Relaxed structures: Ba(110) on LiAlO2(100) (γ-LiAlO2 structure)

The metal film is strained to fit the substrate, and the learned potential PET-MAD placed it. DFT then relaxed the substrate's upper half and the film's two nearest planes, with the rest of the film rigid.

The interface (24 Al, 24 Ba, 24 Li and 48 O atoms), relaxed in r2SCAN+rVV10:
120
Lattice="5.1427 6.233 0 -10.2854 6.233 0 0 0 32.8406" pbc="T T F"
O -6.729 4.711 5.5
O -1.586 4.711 5.5
O 3.556 4.711 5.5
Li -3.371 4.626 5.553
Li 1.772 4.626 5.553
Li -3.371 10.859 5.553
O -1.681 1.395 5.662
O -6.823 7.629 5.662
O -1.681 7.629 5.662
Al -8.494 7.705 5.856
Al -3.351 7.705 5.856
Al 1.791 7.705 5.856
Li -0.928 3.12 5.992
O -9.425 6.294 5.994
O -4.283 6.294 5.994
O 0.86 6.294 5.994
Li -6.071 9.353 5.992
Li -0.928 9.353 5.992
Al -6.055 6.111 6.153
Al -0.912 6.111 6.153
Al 4.231 6.111 6.153
O -4.086 2.955 6.252
O 1.057 2.955 6.252
O -4.086 9.188 6.252
Al -4.287 3.137 8.02
Al 0.855 3.137 8.02
O -6.168 6.112 7.959
O -1.026 6.112 7.959
O 4.117 6.112 7.959
Al -4.287 9.37 8.02
Li -9.396 6.19 8.099
Li -4.253 6.19 8.099
Li 0.889 6.19 8.099
O -0.87 3.225 8.186
O -6.012 9.458 8.186
O -0.869 9.458 8.186
O -3.424 4.545 8.563
O 1.718 4.545 8.563
O -3.424 10.778 8.563
Li -1.613 1.558 8.671
Al -6.813 4.675 8.729
Al -1.671 4.675 8.729
Al 3.472 4.675 8.729
Li -6.755 7.791 8.671
Li -1.612 7.791 8.671
O -8.781 7.921 8.777
O -3.639 7.921 8.777
O 1.504 7.921 8.777
O -6.674 4.811 10.496
O -1.542 4.816 10.509
O 3.652 4.783 10.481
Al -3.434 7.818 10.55
Al 1.614 7.781 10.519
Al -8.607 7.861 10.546
Li -3.481 4.626 10.645
Li 1.609 4.66 10.609
Li -3.5 10.866 10.593
O -1.716 7.63 10.737
O -6.869 7.676 10.657
O -1.76 1.448 10.773
O 0.857 6.296 10.914
Al 4.21 6.221 11.233
O -9.392 6.377 11.217
O -4.273 6.384 11.241
O -4.153 2.974 11.31
Li -0.968 3.189 11.301
Al -0.827 6.213 11.343
Al -6.092 6.25 11.267
Li -6.127 9.336 11.322
O 1.039 3.012 11.379
O -4.057 9.239 11.35
Li -1.034 9.321 11.369
Li -1.938 1.568 12.91
O -6.082 6.189 13.025
O 4.218 6.196 12.997
Al -4.312 3.05 13.086
Al -9.448 6.241 13.134
O -0.847 6.167 13.101
Al -4.331 9.336 13.131
Al 0.791 3.093 13.18
Al -4.303 6.211 13.154
O -6.049 9.333 13.251
O -0.936 3.013 13.35
O -0.863 9.323 13.439
Li 3.345 4.643 13.546
O -3.632 4.652 13.525
O -3.64 10.931 13.63
Li -6.893 4.636 13.686
O -8.801 7.742 13.739
Li -6.895 7.79 13.726
O 1.548 7.788 13.745
Li -1.756 4.625 13.753
O 1.484 4.594 13.84
Li -1.747 7.739 13.783
O -3.702 7.755 13.774
Al 0.618 6.226 14.22
Ba -1.679 1.706 15.849
Ba -5.163 3.278 16.397
Ba 2.218 3.944 16.503
Ba -4.398 7.792 16.532
Ba -8.635 5.647 16.636
Ba -1.047 5.763 17.439
Ba 0.194 2.522 20.09
Ba -6.582 6.783 20.112
Ba -5.803 10.89 20.118
Ba -2.343 8.878 20.212
Ba -3.291 4.616 20.305
Ba 1.211 6.817 20.323
Ba -1.9 1.563 23.792
Ba -5.328 3.641 23.792
Ba 2.386 3.641 23.792
Ba -8.757 5.718 23.792
Ba -1.043 5.718 23.792
Ba -4.471 7.796 23.792
Ba 0.243 2.602 27.334
Ba -3.186 4.679 27.334
Ba -6.614 6.757 27.334
Ba 1.1 6.757 27.334
Ba -2.329 8.835 27.334
Ba -5.757 10.912 27.334

The strained film alone (24 Ba atoms), relaxed in r2SCAN+rVV10:
24
Lattice="5.1427 6.233 0 -10.2854 6.233 0 0 0 32.8406" pbc="T T F"
Ba -1.864 1.528 16.666
Ba -5.276 3.62 16.659
Ba 2.341 3.637 16.667
Ba -8.721 5.672 16.665
Ba -1.06 5.742 16.729
Ba -4.488 7.821 16.673
Ba 0.246 2.601 20.185
Ba -3.182 4.672 20.18
Ba -6.611 6.75 20.169
Ba 1.111 6.756 20.185
Ba -2.317 8.828 20.175
Ba -5.754 10.911 20.171
Ba -1.9 1.563 23.792
Ba -5.328 3.641 23.792
Ba 2.386 3.641 23.792
Ba -8.757 5.718 23.792
Ba -1.043 5.718 23.792
Ba -4.471 7.796 23.792
Ba 0.243 2.602 27.334
Ba -3.186 4.679 27.334
Ba -6.614 6.757 27.334
Ba 1.1 6.757 27.334
Ba -2.329 8.835 27.334
Ba -5.757 10.912 27.334

The substrate's slab alone (24 Al, 24 Li and 48 O atoms), relaxed in r2SCAN+rVV10:
96
Lattice="5.1427 6.233 0 -10.2854 6.233 0 0 0 32.8406" pbc="T T F"
O -6.729 4.711 5.5
O -1.586 4.711 5.5
O 3.556 4.711 5.5
Li -3.371 4.626 5.553
Li 1.772 4.626 5.553
Li -3.371 10.859 5.553
O -1.681 1.395 5.662
O -6.823 7.629 5.662
O -1.681 7.629 5.662
Al -8.494 7.705 5.856
Al -3.351 7.705 5.856
Al 1.791 7.705 5.856
Li -0.928 3.12 5.992
O -9.425 6.294 5.994
O -4.283 6.294 5.994
O 0.86 6.294 5.994
Li -6.071 9.353 5.992
Li -0.928 9.353 5.992
Al -6.055 6.111 6.153
Al -0.912 6.111 6.153
Al 4.231 6.111 6.153
O -4.086 2.955 6.252
O 1.057 2.955 6.252
O -4.086 9.188 6.252
Al -4.287 3.137 8.02
Al 0.855 3.137 8.02
O -6.168 6.112 7.959
O -1.026 6.112 7.959
O 4.117 6.112 7.959
Al -4.287 9.37 8.02
Li -9.396 6.19 8.099
Li -4.253 6.19 8.099
Li 0.889 6.19 8.099
O -0.87 3.225 8.186
O -6.012 9.458 8.186
O -0.869 9.458 8.186
O -3.424 4.545 8.563
O 1.718 4.545 8.563
O -3.424 10.778 8.563
Li -1.613 1.558 8.671
Al -6.813 4.675 8.729
Al -1.671 4.675 8.729
Al 3.472 4.675 8.729
Li -6.755 7.791 8.671
Li -1.612 7.791 8.671
O -8.781 7.921 8.777
O -3.639 7.921 8.777
O 1.504 7.921 8.777
O -6.662 4.834 10.494
O -1.52 4.834 10.494
O 3.623 4.834 10.494
Al -8.601 7.85 10.539
Al -3.458 7.85 10.539
Al 1.685 7.85 10.539
Li -3.498 4.664 10.612
Li 1.645 4.664 10.612
Li -3.498 10.897 10.612
O -1.718 1.443 10.676
O -6.861 7.676 10.676
O -1.718 7.676 10.676
O -9.398 6.386 11.213
O -4.256 6.386 11.213
O 0.887 6.386 11.213
O -4.092 3.038 11.291
O 1.051 3.038 11.291
Al -6.081 6.258 11.303
Al -0.938 6.258 11.303
Al 4.205 6.258 11.303
O -4.092 9.271 11.291
Li -0.993 3.142 11.355
Li -6.136 9.375 11.355
Li -0.993 9.375 11.355
Al -4.263 3.119 13.095
Al 0.88 3.119 13.095
O -6.007 6.217 13.07
O -0.865 6.217 13.07
O 4.278 6.217 13.07
Al -9.37 6.259 13.132
Al -4.228 6.259 13.132
Al 0.915 6.259 13.132
Al -4.263 9.352 13.095
O -0.831 3.128 13.274
O -5.974 9.361 13.274
O -0.831 9.361 13.274
O -3.554 4.705 13.525
O 1.588 4.705 13.525
O -3.554 10.938 13.525
O -8.703 7.788 13.625
O -3.56 7.788 13.625
O 1.583 7.788 13.625
Li -1.688 1.608 13.717
Li -6.84 4.633 13.723
Li -1.697 4.633 13.723
Li 3.445 4.633 13.723
Li -6.831 7.841 13.717
Li -1.688 7.841 13.717

The strained film alone (24 Ba atoms), relaxed in r2SCAN+rVV10:
24
Lattice="5.1427 6.233 0 -10.2854 6.233 0 0 0 32.8406" pbc="T T F"
Ba -2.363 2.451 15.734
Ba -5.792 4.528 15.734
Ba 1.922 4.528 15.734
Ba -9.22 6.606 15.734
Ba -1.506 6.606 15.734
Ba -4.934 8.684 15.734
Ba -0.223 3.476 19.243
Ba -3.651 5.553 19.243
Ba 4.063 5.553 19.243
Ba -7.079 7.631 19.243
Ba 0.634 7.631 19.243
Ba -2.794 9.709 19.243
Ba -2.364 2.437 22.869
Ba -5.793 4.515 22.869
Ba 1.921 4.515 22.869
Ba -9.221 6.592 22.869
Ba -1.507 6.592 22.869
Ba -4.936 8.67 22.869
Ba -0.222 3.476 26.411
Ba -3.65 5.553 26.411
Ba 4.064 5.553 26.411
Ba -7.079 7.631 26.411
Ba 0.636 7.631 26.411
Ba -2.793 9.709 26.411
